Relaxed point defects in AgCa2TaO6 (P21/m)

Each is one defect in a periodic cell, named by the atoms that it adds and removes. Nearby atoms may have rearranged, and its site needn't be the most stable one. Unless it was free, the lattice is the bulk crystal's, which may come from another functional.

One O vacancy (Ag8Ca16O47Ta8, charge +2), loosely relaxed in r2SCAN:
79
Lattice="-4.6535 7.5187 -5.758 -4.6535 -7.5187 -5.758 -11.775 0 0.1625" pbc="T T T"
Ag -15.216 -0.004 -11.423
O -19.348 -0.307 -10.415
O -13.507 -0.319 -10.432
O -11.135 0.346 -9.377
O -17.014 0.395 -9.296
O -7.533 1.919 -8.946
Ca -15.904 -1.858 -8.789
Ca -10.109 -1.846 -8.833
O -13.402 1.9 -8.836
Ta -12.871 0.037 -8.563
Ta -12.868 -3.766 -8.487
Ta -18.754 -0.002 -8.51
O -18.203 -1.885 -8.267
O -12.376 -1.868 -8.268
Ca -15.634 1.9 -8.264
Ca -9.784 1.9 -8.34
Ta -6.885 3.666 -8.31
O -8.69 4.132 -7.998
O -8.721 -3.416 -7.868
O -8.699 -0.351 -7.844
O -14.629 4.11 -7.794
O -14.598 -0.306 -7.726
O -14.611 -3.339 -7.375
O -6.368 0.364 -6.784
O -6.54 -4.052 -6.685
O -12.236 0.355 -6.663
O -12.278 3.429 -6.658
O -12.259 -4.079 -6.597
O -6.377 3.343 -6.534
Ag -16.359 -3.728 -6.111
Ca -7.667 -1.877 -6.14
Ca -13.559 5.644 -6.056
O -15.697 -5.642 -6.024
O -9.837 -5.649 -5.986
Ca -13.407 -1.725 -6.041
O -9.82 1.936 -6.019
Ca -7.7 5.746 -6.018
O -15.691 1.886 -5.939
Ag -10.51 -3.756 -5.682
Ag -16.415 -0.01 -5.672
Ag -10.495 0.036 -5.697
Ag -4.596 3.747 -5.679
Ag -10.585 3.784 -5.652
O -5.263 -1.914 -5.62
O -11.168 -1.858 -5.392
O -5.345 5.62 -5.372
Ca -13.387 -5.693 -5.257
Ca -7.533 -5.621 -5.299
Ca -7.575 1.77 -5.25
Ca -13.405 1.862 -5.259
O -11.303 5.647 -5.316
O -8.797 -3.405 -4.71
O -8.777 -0.294 -4.717
O -14.771 -0.47 -4.592
O -14.631 4.075 -4.646
O -8.969 4.191 -4.529
O -12.55 -4.067 -3.624
O -6.486 -4.11 -3.627
O -12.417 0.251 -3.586
O -6.478 0.374 -3.633
O -6.534 3.394 -3.499
O -12.319 3.352 -3.404
Ca -5.406 -1.886 -3.275
O -2.858 1.844 -3.165
Ca -11.322 -1.896 -3.108
O -8.785 1.888 -3.01
Ta -2.368 -0.05 -2.881
Ta -8.204 -3.738 -2.809
Ta -8.193 -0.015 -2.778
Ta -14.102 3.746 -2.742
O -7.627 -1.873 -2.53
Ca -11.013 1.675 -2.549
Ca -5.113 1.844 -2.515
O -13.565 -1.942 -2.364
O -4.086 -0.412 -2.067
O -9.947 -0.415 -2.047
O -1.739 0.317 -0.989
O -7.609 0.34 -0.906
Ag -11.778 -0.009 0.137

One O vacancy (Ag8Ca16O47Ta8, charge +1, atomic moments summing to 0.9 μB), loosely relaxed in r2SCAN:
79
Lattice="-4.6535 7.5187 -5.758 -4.6535 -7.5187 -5.758 -11.775 0 0.1625" pbc="T T T"
O -13.493 -0.316 -10.459
O -19.313 -0.352 -10.379
O -11.139 0.36 -9.389
O -17.008 0.386 -9.271
Ca -10.11 -1.844 -8.858
O -13.413 1.898 -8.854
O -7.52 1.913 -8.939
Ca -15.938 -1.883 -8.786
Ta -6.98 -3.787 -8.604
Ta -12.874 0.035 -8.581
Ta -12.902 -3.765 -8.517
Ta -18.748 -0.011 -8.474
Ca -9.773 1.899 -8.366
O -12.37 -1.867 -8.303
Ca -15.637 1.893 -8.25
Ta -6.879 3.667 -8.317
O -18.207 -1.886 -8.213
O -8.688 4.128 -8
O -8.757 -3.401 -7.933
O -14.598 -0.326 -7.752
O -8.713 -0.341 -7.847
O -14.635 4.111 -7.82
O -14.615 -3.356 -7.513
O -6.371 0.375 -6.754
O -6.511 -4.111 -6.745
O -12.254 0.352 -6.674
O -12.275 3.433 -6.686
O -12.282 -4.079 -6.618
O -6.357 3.327 -6.559
Ca -7.635 -1.882 -6.121
Ca -13.444 -1.736 -6.086
O -9.825 1.925 -6.053
Ca -13.554 5.622 -6.058
O -9.84 -5.64 -6.003
Ca -7.669 5.74 -6.03
O -15.646 -5.672 -5.913
O -15.66 1.878 -5.945
Ag -16.313 -3.714 -5.849
Ag -10.529 -3.752 -5.701
Ag -10.511 0.034 -5.708
Ag -10.574 3.78 -5.679
Ag -16.423 0.008 -5.61
Ag -16.385 7.493 -5.59
O -5.311 -1.853 -5.495
Ag -16.353 3.734 -5.511
O -11.201 -1.857 -5.398
O -5.332 5.603 -5.385
Ca -7.512 -5.626 -5.329
O -11.284 5.646 -5.327
Ca -13.375 -5.726 -5.235
Ca -7.582 1.791 -5.248
Ca -13.386 1.897 -5.231
O -8.807 -3.406 -4.735
O -8.794 -0.3 -4.72
O -14.611 4.059 -4.662
O -14.75 -0.48 -4.584
O -8.917 4.161 -4.615
O -12.54 -4.072 -3.629
O -6.491 -4.105 -3.642
O -12.397 0.287 -3.561
O -6.503 0.393 -3.6
O -12.345 3.365 -3.482
O -6.554 3.377 -3.538
Ca -5.425 -1.856 -3.207
O -2.879 1.837 -3.174
Ca -11.324 -1.874 -3.11
O -8.831 1.886 -3.031
Ta -2.35 -0.034 -2.871
Ta -8.217 -3.739 -2.831
Ta -8.23 -0.003 -2.781
O -7.662 -1.87 -2.55
Ca -5.128 1.875 -2.533
O -13.558 -1.941 -2.377
Ca -11.061 1.76 -2.437
O -9.966 -0.403 -2.02
O -4.069 -0.403 -2.043
O -1.686 0.325 -1
O -7.616 0.33 -0.908
Ag -5.903 0 0.077

One Ag vacancy (Ag7Ca16O48Ta8, charge -3), relaxed in r2SCAN:
79
Lattice="-4.6535 7.5187 -5.758 -4.6535 -7.5187 -5.758 -11.775 0 0.1625" pbc="T T T"
O -13.461 -0.366 -10.469
O -19.251 -0.401 -10.301
O -11.116 0.399 -9.359
O -16.917 0.388 -9.196
Ca -9.923 -1.751 -9.1
O -7.476 1.885 -8.958
Ca -15.946 -1.868 -8.825
O -13.403 1.872 -8.825
Ta -18.719 -0.022 -8.569
Ta -12.839 -0.022 -8.583
O -12.211 -1.888 -8.371
Ca -9.698 1.858 -8.365
O -18.156 -1.896 -8.18
Ca -15.639 1.917 -8.205
O -8.72 -3.343 -7.847
O -14.548 -0.404 -7.766
O -8.677 -0.325 -7.815
O -14.609 4.129 -7.783
O -8.734 4.085 -7.846
O -14.557 -3.284 -7.736
O -6.334 -4.105 -6.764
O -6.406 3.325 -6.761
O -12.249 -4.09 -6.653
O -12.264 0.307 -6.662
O -6.389 0.329 -6.697
O -12.299 3.406 -6.648
Ca -7.644 -1.811 -6.165
O -9.847 1.88 -6.059
Ca -7.564 5.629 -6.096
O -9.782 -5.642 -5.998
Ca -13.533 -1.832 -6.019
O -15.669 1.836 -5.956
Ca -13.715 5.656 -6.027
O -15.707 -5.473 -5.827
Ag -10.514 -3.757 -5.675
Ag -10.54 -0.001 -5.678
Ag -4.706 3.666 -5.741
Ag -10.566 3.753 -5.68
Ag -16.374 -3.666 -5.616
Ag -16.427 0 -5.597
O -5.372 5.474 -5.528
O -5.411 -1.836 -5.4
O -11.297 5.639 -5.359
Ca -7.364 -5.658 -5.331
Ca -13.515 -5.632 -5.262
O -11.233 -1.883 -5.297
Ca -7.547 1.832 -5.338
Ca -13.435 1.808 -5.193
O -8.78 -3.408 -4.71
O -14.692 -0.33 -4.659
O -8.815 -0.309 -4.695
O -8.83 4.088 -4.703
O -14.674 -3.325 -4.594
O -14.745 4.105 -4.592
O -6.471 -4.131 -3.574
O -6.532 0.405 -3.591
O -6.523 3.286 -3.618
O -12.347 -4.087 -3.508
O -12.405 0.322 -3.541
O -12.36 3.34 -3.507
Ca -5.44 -1.92 -3.152
O -2.923 1.895 -3.178
Ca -11.382 -1.861 -2.991
O -8.87 1.887 -2.984
Ta -8.213 -3.76 -2.799
Ta -8.241 0.019 -2.774
Ta -2.363 0.019 -2.786
Ta -8.214 3.758 -2.799
Ta -14.101 -3.76 -2.717
Ta -14.101 3.759 -2.718
O -7.675 -1.873 -2.534
Ca -5.133 1.868 -2.532
O -13.604 -1.886 -2.398
Ca -11.159 1.746 -2.254
O -4.164 -0.389 -2.161
O -9.965 -0.401 -1.997
O -1.825 0.403 -1.058
O -7.618 0.363 -0.888
Ag -5.886 -0.001 0.079

One Ag vacancy (Ag7Ca16O48Ta8, charge -2, atomic moments summing to 0.9 μB), loosely relaxed in r2SCAN:
79
Lattice="-4.6535 7.5187 -5.758 -4.6535 -7.5187 -5.758 -11.775 0 0.1625" pbc="T T T"
O -13.464 -0.364 -10.465
O -19.276 -0.399 -10.311
O -11.116 0.398 -9.346
O -16.932 0.386 -9.216
Ca -9.948 -1.742 -9.039
O -7.495 1.888 -8.964
Ca -15.947 -1.873 -8.824
O -13.404 1.873 -8.827
Ta -18.727 -0.015 -8.569
Ta -12.844 -0.017 -8.577
O -12.229 -1.888 -8.362
Ca -9.718 1.87 -8.338
O -18.168 -1.892 -8.188
Ca -15.64 1.912 -8.216
O -8.718 -3.346 -7.85
O -14.559 -0.397 -7.76
O -8.671 -0.321 -7.802
O -14.611 4.124 -7.778
O -8.724 4.092 -7.832
O -14.56 -3.303 -7.72
O -6.345 -4.094 -6.752
O -6.391 3.324 -6.761
O -12.239 -4.098 -6.661
O -12.269 0.307 -6.656
O -6.371 0.336 -6.716
O -12.295 3.409 -6.649
Ca -7.653 -1.828 -6.152
Ca -7.613 5.626 -6.103
O -9.786 -5.644 -5.998
Ca -13.528 -1.833 -6.021
O -15.67 1.839 -5.956
O -9.85 1.884 -6.04
Ca -13.685 5.657 -6.036
O -15.675 -5.445 -5.886
Ag -10.508 -3.757 -5.682
Ag -10.539 -0.001 -5.679
Ag -4.69 3.659 -5.743
Ag -10.571 3.755 -5.675
Ag -16.391 -3.662 -5.612
Ag -16.428 0 -5.598
O -5.404 5.443 -5.47
O -5.409 -1.84 -5.402
O -11.293 5.642 -5.358
Ca -7.394 -5.658 -5.32
Ca -13.466 -5.629 -5.251
O -11.229 -1.886 -5.317
Ca -7.552 1.832 -5.335
Ca -13.426 1.826 -5.204
O -8.784 -3.411 -4.707
O -8.811 -0.308 -4.701
O -8.842 4.095 -4.694
O -14.69 -3.325 -4.594
O -14.71 -0.337 -4.641
O -14.735 4.094 -4.605
O -6.469 -4.124 -3.578
O -12.409 0.317 -3.559
O -6.521 0.397 -3.596
O -6.521 3.302 -3.634
O -12.355 -4.093 -3.523
O -12.361 3.344 -3.507
O -2.912 1.891 -3.17
Ca -5.439 -1.914 -3.141
Ca -11.363 -1.871 -3.018
O -8.853 1.886 -2.992
Ta -8.213 -3.76 -2.799
Ta -8.235 0.016 -2.78
Ta -2.351 0.015 -2.789
Ta -8.214 3.758 -2.798
Ta -14.1 -3.76 -2.718
Ta -14.1 3.758 -2.719
O -7.675 -1.875 -2.53
Ca -5.133 1.872 -2.532
O -13.585 -1.89 -2.392
Ca -11.137 1.737 -2.318
O -4.146 -0.388 -2.14
O -9.963 -0.399 -2.011
O -1.801 0.4 -1.047
O -7.616 0.361 -0.891
Ag -5.886 -0.001 0.079

One Ca vacancy (Ag8Ca15O48Ta8, charge -2), loosely relaxed in r2SCAN:
79
Lattice="-4.6535 7.5187 -5.758 -4.6535 -7.5187 -5.758 -11.775 0 0.1625" pbc="T T T"
Ag -15.177 0.007 -11.411
O -13.458 -0.329 -10.43
O -19.493 -0.469 -10.326
O -11.112 0.394 -9.329
O -16.95 0.232 -9.166
Ca -10.023 -1.845 -8.939
O -7.522 1.88 -8.885
Ca -15.973 -1.898 -8.77
O -13.421 1.881 -8.787
Ta -18.747 0.02 -8.604
Ta -12.82 -3.779 -8.533
Ta -12.853 -0.012 -8.533
Ta -12.851 3.773 -8.532
O -12.269 -1.872 -8.338
Ca -15.685 1.882 -8.294
Ca -9.74 1.882 -8.271
O -18.243 -1.901 -8.234
O -14.564 -3.384 -7.753
O -8.744 -3.4 -7.845
O -8.683 -0.362 -7.8
O -8.686 4.118 -7.797
O -14.56 -0.421 -7.715
O -14.562 4.176 -7.716
O -6.408 0.324 -6.753
O -6.404 3.434 -6.757
O -12.15 -4.052 -6.736
O -6.45 -4.105 -6.732
O -12.258 0.332 -6.626
O -12.254 3.425 -6.629
Ca -7.679 -1.829 -6.164
Ca -7.68 5.591 -6.163
O -9.79 -5.638 -5.993
Ca -13.546 -1.95 -6.027
O -15.713 1.881 -6.004
O -9.829 1.881 -5.991
Ca -13.547 5.713 -6.028
Ag -4.741 -7.512 -5.76
O -15.841 -5.638 -5.84
Ag -4.738 -3.764 -5.761
Ag -10.521 -3.765 -5.655
Ag -16.445 0.008 -5.65
Ag -10.526 -0.005 -5.654
Ag -10.528 3.765 -5.652
Ag -16.446 3.752 -5.646
O -5.41 -1.866 -5.471
O -5.41 5.626 -5.469
Ca -7.521 1.878 -5.352
Ca -7.53 -5.637 -5.283
O -11.242 -1.883 -5.312
O -11.245 5.642 -5.311
Ca -13.423 1.878 -5.24
O -8.806 -3.428 -4.671
O -8.796 -0.346 -4.704
O -8.801 4.108 -4.702
O -14.843 -3.286 -4.566
O -14.699 -0.333 -4.641
O -14.703 4.095 -4.64
O -6.466 0.387 -3.671
O -6.467 3.379 -3.674
O -6.461 -4.148 -3.579
O -12.362 0.413 -3.456
O -12.364 3.352 -3.465
O -12.301 -3.988 -3.422
Ca -5.369 -1.911 -3.184
O -2.932 1.881 -3.188
O -8.748 1.881 -3.092
Ca -11.32 -1.855 -3.015
Ta -2.353 0.001 -2.911
Ta -14.095 -3.778 -2.845
Ta -8.165 0.022 -2.774
Ta -14.127 3.76 -2.749
O -7.615 -1.886 -2.578
O -13.589 -1.858 -2.473
Ca -5.16 1.879 -2.52
Ca -10.941 1.88 -2.349
O -4.092 -0.361 -2.092
O -9.911 -0.376 -2.001
O -7.502 0.293 -0.974
O -1.802 0.346 -0.971

One Ta vacancy (Ag8Ca16O48Ta7, charge -3, atomic moments summing to 1.7 μB), relaxed in r2SCAN:
79
Lattice="-4.6535 7.5187 -5.758 -4.6535 -7.5187 -5.758 -11.775 0 0.1625" pbc="T T T"
O -19.441 -0.405 -10.547
O -13.482 -0.345 -10.458
O -16.564 0.366 -9.673
O -11.161 0.394 -9.402
Ca -10.007 -1.868 -8.959
O -7.557 1.897 -8.89
Ca -16.019 -1.804 -8.817
O -13.464 1.872 -8.806
Ta -12.867 0 -8.558
Ta -7.02 3.652 -8.629
Ta -12.857 -3.758 -8.538
Ta -18.714 -3.653 -8.487
O -12.271 -1.872 -8.309
Ca -9.715 1.804 -8.299
O -18.178 -1.898 -8.226
Ca -15.729 1.868 -8.157
O -8.718 -3.413 -7.887
O -14.601 -3.348 -7.787
O -8.733 4.137 -7.765
O -14.574 -0.394 -7.713
O -14.601 4.13 -7.746
O -9.169 -0.365 -7.444
O -6.334 -4.159 -6.776
O -12.253 0.345 -6.657
O -12.274 3.414 -6.66
O -6.391 3.44 -6.704
O -12.28 -4.096 -6.647
O -6.293 0.405 -6.57
Ca -7.507 -1.581 -6.33
Ca -7.658 5.63 -6.165
O -9.813 -5.626 -6.052
O -15.714 -5.625 -5.965
Ca -13.569 -1.909 -6.017
O -9.842 1.88 -5.98
Ca -13.572 5.63 -6.012
O -15.698 1.885 -5.881
Ag -10.545 -7.501 -5.689
Ag -10.54 -3.759 -5.68
Ag -10.536 -0.019 -5.67
Ag -4.63 0.006 -5.678
Ag -10.541 3.759 -5.679
Ag -16.428 -3.76 -5.597
Ag -16.428 3.759 -5.598
O -5.383 5.633 -5.477
O -5.368 -1.894 -5.392
O -11.24 5.638 -5.378
Ca -7.513 -5.61 -5.342
O -11.268 -1.893 -5.305
Ca -7.509 1.888 -5.346
Ca -13.424 1.888 -5.192
Ca -13.575 -5.938 -5.028
O -8.801 -3.423 -4.711
O -8.807 -0.335 -4.689
O -14.69 4.078 -4.654
O -8.807 4.104 -4.698
O -14.747 -3.36 -4.583
O -14.62 -0.359 -4.62
O -6.48 -4.172 -3.571
O -6.477 0.381 -3.57
O -12.348 3.381 -3.594
O -6.48 3.388 -3.613
O -12.363 -4.105 -3.472
O -12.322 0.359 -3.491
O -2.849 1.872 -3.17
Ca -5.408 -1.918 -3.132
O -8.774 1.889 -3.058
Ca -11.365 -1.901 -3.012
Ta -8.223 -3.76 -2.82
Ta -8.214 0 -2.8
Ta -14.101 0 -2.719
Ca -5.063 1.901 -2.588
O -7.654 -1.889 -2.542
Ca -11.02 1.918 -2.467
O -13.58 -1.873 -2.43
O -4.106 -0.359 -2.108
O -9.95 -0.381 -2.031
O -1.808 0.358 -0.979
O -7.621 0.336 -0.911
Ag -11.798 -0.006 0.078

One Ta vacancy (Ag8Ca16O48Ta7, charge -1, atomic moments summing to 3.4 μB), loosely relaxed in r2SCAN:
79
Lattice="-4.6535 7.5187 -5.758 -4.6535 -7.5187 -5.758 -11.775 0 0.1625" pbc="T T T"
O -19.299 -0.328 -10.851
O -13.448 -0.355 -10.461
O -16.593 0.413 -9.72
O -11.135 0.348 -9.373
O -7.483 1.846 -8.954
Ca -10.082 -1.899 -8.895
O -13.416 1.876 -8.855
Ca -16.057 -1.77 -8.822
Ta -12.868 0 -8.557
Ta -6.992 3.62 -8.649
Ta -12.893 -3.748 -8.503
Ta -18.742 -3.621 -8.469
O -12.318 -1.875 -8.258
Ca -9.675 1.771 -8.294
O -18.249 -1.848 -8.165
Ca -15.653 1.902 -8.223
O -8.744 -3.43 -7.865
O -14.64 -3.342 -7.775
O -14.564 4.106 -7.77
O -8.702 4.058 -7.758
O -14.601 -0.348 -7.738
O -9.141 -0.413 -7.396
O -6.353 -4.132 -6.762
O -12.265 3.421 -6.674
O -6.372 3.415 -6.71
O -12.295 -4.105 -6.625
O -12.289 0.352 -6.65
O -6.436 0.328 -6.277
Ca -7.639 -1.762 -6.195
Ca -7.648 5.604 -6.164
O -9.782 -5.615 -6.05
Ca -13.456 5.481 -6.065
O -15.747 -5.626 -5.982
Ca -13.574 -1.896 -6.022
O -9.883 1.863 -5.972
O -15.718 1.872 -5.924
Ag -10.49 -7.491 -5.692
Ag -10.541 -3.759 -5.677
Ag -10.591 -0.028 -5.665
Ag -4.616 -0.004 -5.661
Ag -10.54 3.759 -5.68
Ag -16.43 -3.758 -5.6
Ag -16.428 3.759 -5.599
O -5.338 -1.891 -5.379
O -5.363 5.646 -5.437
O -11.198 5.654 -5.385
Ca -7.508 -5.623 -5.333
O -11.299 -1.903 -5.303
Ca -7.624 2.039 -5.294
Ca -13.443 -5.76 -5.165
Ca -13.434 1.914 -5.194
O -8.784 -3.414 -4.732
O -14.622 -0.324 -4.653
O -8.816 4.096 -4.684
O -14.735 -3.386 -4.594
O -8.947 -0.411 -4.595
O -14.708 4.103 -4.65
O -6.528 0.404 -3.727
O -6.44 -4.178 -3.584
O -6.515 3.415 -3.59
O -12.379 3.453 -3.599
O -12.336 -4.086 -3.494
O -12.321 0.356 -3.467
Ca -5.375 -1.977 -3.111
O -2.838 1.875 -3.149
Ca -11.336 -1.888 -2.999
O -8.799 1.888 -3.043
Ta -8.185 -3.77 -2.854
Ta -2.329 0.001 -2.88
Ta -8.211 -0.001 -2.801
O -7.623 -1.888 -2.558
Ca -5.096 1.89 -2.596
O -13.595 -1.876 -2.452
Ca -11.047 1.975 -2.492
O -4.11 -0.358 -2.125
O -9.897 -0.4 -1.875
O -7.477 0.412 -1.007
O -1.811 0.321 -0.943
Ag -11.814 0.005 0.057

One Ta vacancy (Ag8Ca16O48Ta7, charge -2, atomic moments summing to 2.6 μB), loosely relaxed in r2SCAN:
79
Lattice="-4.6535 7.5187 -5.758 -4.6535 -7.5187 -5.758 -11.775 0 0.1625" pbc="T T T"
O -19.352 -0.354 -10.683
O -13.466 -0.349 -10.461
O -16.575 0.396 -9.686
O -11.15 0.366 -9.392
Ca -10.056 -1.894 -8.924
O -7.529 1.873 -8.924
Ca -16.036 -1.786 -8.817
O -13.437 1.876 -8.837
Ta -12.868 0 -8.558
Ta -7.011 3.635 -8.635
Ta -12.877 -3.756 -8.518
Ta -18.722 -3.637 -8.484
O -12.3 -1.875 -8.279
Ca -9.7 1.788 -8.301
O -18.206 -1.875 -8.196
Ca -15.683 1.894 -8.191
O -8.724 -3.419 -7.878
O -14.622 -3.345 -7.78
O -14.585 4.114 -7.764
O -8.722 4.101 -7.761
O -14.587 -0.366 -7.722
O -9.158 -0.395 -7.433
O -6.34 -4.15 -6.773
O -12.271 0.348 -6.653
O -12.272 3.423 -6.669
O -6.386 3.431 -6.702
O -12.293 -4.107 -6.63
O -6.379 0.354 -6.427
Ca -7.581 -1.681 -6.263
Ca -7.649 5.617 -6.162
O -9.803 -5.621 -6.051
O -15.717 -5.624 -5.975
Ca -13.572 -1.896 -6.016
O -9.862 1.875 -5.982
Ca -13.508 5.561 -6.046
O -15.719 1.876 -5.904
Ag -4.654 3.758 -5.76
Ag -10.525 -7.498 -5.688
Ag -10.54 -3.758 -5.68
Ag -10.556 -0.021 -5.672
Ag -4.642 -0.001 -5.667
Ag -10.54 3.76 -5.681
Ag -16.429 -3.759 -5.599
O -5.361 5.642 -5.454
O -5.364 -1.895 -5.383
O -11.218 5.644 -5.377
Ca -7.509 -5.624 -5.343
O -11.278 -1.896 -5.306
Ca -7.569 1.951 -5.314
Ca -13.433 1.9 -5.195
Ca -13.497 -5.83 -5.097
O -8.788 -3.41 -4.73
O -8.847 -0.345 -4.665
O -14.695 4.085 -4.658
O -8.809 4.093 -4.69
O -14.744 -3.368 -4.586
O -14.642 -0.344 -4.63
O -6.46 -4.175 -3.58
O -6.492 0.393 -3.604
O -12.359 3.413 -3.6
O -6.497 3.405 -3.596
O -12.355 -4.096 -3.483
O -12.328 0.353 -3.496
O -2.842 1.875 -3.157
Ca -5.389 -1.936 -3.119
Ca -11.359 -1.903 -3.01
O -8.787 1.888 -3.046
Ta -2.328 0.001 -2.88
Ta -8.204 -3.763 -2.842
Ta -8.214 -0.001 -2.799
O -7.64 -1.888 -2.554
Ca -5.07 1.905 -2.588
Ca -11.038 1.936 -2.481
O -13.59 -1.876 -2.442
O -4.101 -0.355 -2.099
O -9.936 -0.392 -1.99
O -1.785 0.34 -0.967
O -7.58 0.348 -0.935
Ag -11.785 0.002 0.075

One interstitial O atom (Ag8Ca16O49Ta8, charge -2), relaxed in r2SCAN:
81
Lattice="-4.6535 7.5187 -5.758 -4.6535 -7.5187 -5.758 -11.775 0 0.1625" pbc="T T T"
Ag -15.183 -0.015 -11.42
O -19.391 -0.333 -10.368
O -13.468 -0.33 -10.428
O -17.033 0.376 -9.265
O -11.152 0.372 -9.336
Ca -16.022 -1.878 -8.769
Ca -10.102 -1.882 -8.79
O -13.428 1.895 -8.806
O -7.494 1.923 -8.834
Ta -7.018 0.047 -8.635
Ta -12.886 -3.765 -8.508
Ta -12.883 0.007 -8.505
O -12.347 -1.879 -8.252
Ca -9.749 1.886 -8.277
Ca -15.696 1.957 -8.299
O -18.267 -1.881 -8.232
O -14.631 -3.391 -7.755
O -8.746 -3.421 -7.812
O -14.629 -0.369 -7.764
O -8.746 -0.349 -7.815
O -14.559 4.148 -7.749
O -8.745 4.064 -7.75
O -12.259 -4.149 -6.652
O -6.436 -4.065 -6.716
O -6.436 0.301 -6.713
O -12.249 0.403 -6.66
O -6.443 3.424 -6.727
O -12.237 3.453 -6.672
Ca -7.584 -1.882 -6.13
O -15.787 1.984 -6.053
O -15.791 -5.748 -6.049
O -9.838 -5.635 -5.974
O -9.83 1.877 -5.976
Ca -13.575 5.64 -6.018
Ca -7.621 5.642 -6.036
Ca -13.721 -1.89 -5.907
Ag -4.725 3.807 -5.775
Ag -4.727 7.464 -5.775
Ag -16.42 -3.854 -5.661
Ag -10.553 -3.753 -5.676
Ag -10.548 -0.002 -5.677
Ag -16.414 0.087 -5.666
Ag -10.53 3.772 -5.661
O -5.269 -1.881 -5.529
O -11.299 -1.876 -5.391
Ca -13.463 -5.732 -5.253
Ca -7.528 -5.688 -5.339
Ca -7.523 1.918 -5.338
Ca -13.463 1.971 -5.256
O -11.262 5.636 -5.304
O -5.416 5.634 -5.251
O -14.605 0.071 -4.851
O -14.616 -3.838 -4.845
O -8.834 -3.387 -4.69
O -8.826 -0.368 -4.692
O -8.82 4.094 -4.664
O -14.738 4.09 -4.611
O -14.825 -1.883 -3.663
O -6.465 -4.159 -3.634
O -6.463 0.404 -3.625
O -6.501 3.386 -3.573
O -12.401 -4.016 -3.549
O -12.394 0.259 -3.54
O -12.379 3.385 -3.511
Ca -5.308 -1.877 -3.2
Ca -11.251 -1.88 -3.079
O -2.835 1.833 -3.084
O -8.777 1.865 -3.043
Ta -2.365 3.71 -2.878
Ta -8.178 -3.749 -2.82
Ta -14.152 -3.544 -2.792
Ta -14.146 -0.223 -2.799
Ta -8.178 -0.01 -2.818
O -7.596 -1.88 -2.579
Ca -11.045 1.798 -2.534
Ca -5.088 1.867 -2.517
O -13.241 -1.883 -1.998
O -9.905 -0.398 -1.995
O -4.087 -0.305 -1.996
O -1.791 0.332 -0.97
O -7.59 0.303 -0.909

One interstitial O atom (Ag8Ca16O49Ta8, charge -1, atomic moments summing to 0.9 μB), relaxed in r2SCAN:
81
Lattice="-4.6535 7.5187 -5.758 -4.6535 -7.5187 -5.758 -11.775 0 0.1625" pbc="T T T"
O -13.503 -0.317 -10.459
O -19.403 -0.333 -10.368
O -17.046 0.345 -9.272
O -11.167 0.401 -9.35
O -7.487 1.93 -8.854
Ca -16.029 -1.879 -8.787
Ca -10.113 -1.881 -8.801
O -13.452 1.892 -8.826
Ta -7.02 0.03 -8.63
Ta -12.894 0.012 -8.544
O -12.367 -1.881 -8.32
Ca -9.745 1.918 -8.339
O -18.279 -1.881 -8.212
Ca -15.689 1.872 -8.233
O -8.667 4.204 -7.88
O -14.636 -3.402 -7.767
O -8.764 -3.432 -7.835
O -14.636 -0.362 -7.773
O -8.766 -0.334 -7.842
O -14.614 4.149 -7.762
O -12.283 -4.113 -6.668
O -6.452 -4.071 -6.727
O -6.454 0.309 -6.726
O -12.285 0.352 -6.667
O -6.414 3.336 -6.721
O -12.3 3.422 -6.654
Ca -7.627 -1.88 -6.124
O -15.774 -5.711 -5.969
O -9.851 -5.658 -6.04
Ca -13.634 -1.878 -6.012
O -15.772 1.949 -5.97
O -9.848 1.899 -6.042
Ca -13.61 5.639 -6.021
Ca -7.716 5.638 -6.023
Ag -4.695 -3.832 -5.784
Ag -4.695 0.071 -5.784
Ag -10.545 -3.769 -5.716
Ag -10.543 0.01 -5.717
Ag -10.577 3.76 -5.676
Ag -4.72 3.785 -5.739
Ag -10.577 7.515 -5.677
Ag -4.721 7.489 -5.736
O -11.247 -1.879 -5.465
O -5.313 -1.881 -5.466
Ca -7.564 -5.625 -5.319
Ca -7.563 1.86 -5.318
O -11.293 5.637 -5.328
O -5.437 5.636 -5.273
Ca -13.479 -5.631 -5.216
Ca -13.478 1.87 -5.215
O -14.73 -3.648 -4.753
O -14.728 -0.114 -4.756
O -8.837 -3.414 -4.705
O -8.831 -0.343 -4.708
O -8.854 4.075 -4.698
O -14.754 4.092 -4.608
O -13.779 -1.881 -3.657
O -6.495 -4.118 -3.607
O -6.495 0.358 -3.6
O -6.515 3.359 -3.594
O -12.351 -4.153 -3.542
O -12.352 0.396 -3.541
O -12.394 3.415 -3.519
Ca -11.272 -1.882 -3.169
Ca -5.425 -1.878 -3.192
O -2.832 1.828 -3.096
O -8.8 1.866 -3.065
Ta -2.366 3.727 -2.873
Ta -8.233 -3.755 -2.793
Ta -8.235 -0.006 -2.792
Ta -8.241 3.746 -2.786
Ta -14.032 -3.643 -2.697
Ta -14.03 -0.119 -2.697
Ca -5.089 1.835 -2.579
O -7.663 -1.881 -2.539
Ca -11.038 1.883 -2.473
O -4.015 -0.445 -2.127
O -9.963 -0.399 -2.011
O -13.155 -1.881 -1.794
O -1.763 0.418 -0.962
O -7.651 0.333 -0.893
